Relaxed surfaces of Sc2SbTe (R-3m)

Miller indices refer to the conventional cell with roughly a = 4.2 Å, c = 20.4 Å. A slab's termination, or an adsorbate's site, needn't be the most stable one. Unless it was free, the lattice is the bulk crystal's, which may come from another functional.

A (10-14) slab with H added as an adsorbate (HSb6Sc12Te6), relaxed in RPBE with the first 16 atoms held:
25
Lattice="8.4131 0 0 0 8.4402 0 0 0 20.9673" pbc="T T F"
Te 2.103 2.128 6.124
Te 6.31 2.128 6.124
Sb 2.103 6.336 6.057
Sb 6.31 6.336 6.057
Sc 0 4.331 6.426
Sc 4.207 4.331 6.426
Sc 0 8.359 6.444
Sc 4.207 8.359 6.444
Sb 0 0 9.234
Sb 4.207 0 9.234
Te 0 4.22 9.234
Te 4.207 4.22 9.234
Sc 2.103 6.398 9.183
Sc 6.31 6.398 9.183
Sc 2.103 2.042 9.284
Sc 6.31 2.042 9.284
Sc 0.001 0.057 12.027
Sc 4.209 0.066 12.032
Sc 0.002 4.094 12.046
Sc 4.208 4.138 12.347
Te 2.077 6.332 12.285
Te 6.341 6.331 12.284
Sb 2.086 2.075 12.372
Sb 6.331 2.076 12.375
H 4.208 4.358 14.152

A (10-14) slab with H added as an adsorbate (HSb6Sc12Te6), relaxed in RPBE with the first 16 atoms held:
25
Lattice="8.4131 0 0 0 8.4402 0 0 0 20.9673" pbc="T T F"
Te 2.103 2.128 6.124
Te 6.31 2.128 6.124
Sb 2.103 6.336 6.057
Sb 6.31 6.336 6.057
Sc 0 4.331 6.426
Sc 4.207 4.331 6.426
Sc 0 8.359 6.444
Sc 4.207 8.359 6.444
Sb 0 0 9.234
Sb 4.207 0 9.234
Te 0 4.22 9.234
Te 4.207 4.22 9.234
Sc 2.103 6.398 9.183
Sc 6.31 6.398 9.183
Sc 2.103 2.042 9.284
Sc 6.31 2.042 9.284
Sc 4.466 4.09 12.023
Sc 8.154 4.09 12.023
Sc 0.413 0.102 12.122
Sc 3.794 0.102 12.122
Sb 2.103 2.468 12.236
Te 2.103 6.034 12.155
Te 6.31 6.419 12.321
Sb 6.31 1.885 12.402
H 2.103 0.115 13.206

A (10-14) slab with CO added as an adsorbate (COSb6Sc12Te6), relaxed in RPBE with the first 16 atoms held:
26
Lattice="8.4131 0 0 0 8.4402 0 0 0 20.9673" pbc="T T F"
Te 2.103 2.128 6.124
Te 6.31 2.128 6.124
Sb 2.103 6.336 6.057
Sb 6.31 6.336 6.057
Sc 0 4.331 6.426
Sc 4.207 4.331 6.426
Sc 0 8.359 6.444
Sc 4.207 8.359 6.444
Sb 0 0 9.234
Sb 4.207 0 9.234
Te 0 4.22 9.234
Te 4.207 4.22 9.234
Sc 2.103 6.398 9.183
Sc 6.31 6.398 9.183
Sc 2.103 2.042 9.284
Sc 6.31 2.042 9.284
Sc 4.218 0.046 12.025
Sc 0.014 0.062 12.021
Sc 4.22 4.102 12.038
Sc 0.01 4.083 12.123
Te 2.126 6.31 12.323
Te 6.311 6.311 12.323
Sb 2.133 2.075 12.396
Sb 6.304 2.073 12.396
C 0.008 3.91 14.399
O 0.005 3.806 15.548

A (10-14) slab with CO added as an adsorbate (COSb6Sc12Te6), relaxed in RPBE with the first 16 atoms held:
26
Lattice="8.4131 0 0 0 8.4402 0 0 0 20.9673" pbc="T T F"
Te 2.103 2.128 6.124
Te 6.31 2.128 6.124
Sb 2.103 6.336 6.057
Sb 6.31 6.336 6.057
Sc 0 4.331 6.426
Sc 4.207 4.331 6.426
Sc 0 8.359 6.444
Sc 4.207 8.359 6.444
Sb 0 0 9.234
Sb 4.207 0 9.234
Te 0 4.22 9.234
Te 4.207 4.22 9.234
Sc 2.103 6.398 9.183
Sc 6.31 6.398 9.183
Sc 2.103 2.042 9.284
Sc 6.31 2.042 9.284
Sc 4.206 4.382 12.039
Sc 4.205 8.264 12.018
Sb 2.404 2.114 12.224
Sb 6.007 2.113 12.224
Sc -0.001 0.474 12.263
Te 1.989 6.328 12.317
Te 6.422 6.328 12.317
Sc 8.412 3.842 12.394
C 0 2.004 13.75
O 8.411 3.071 14.402
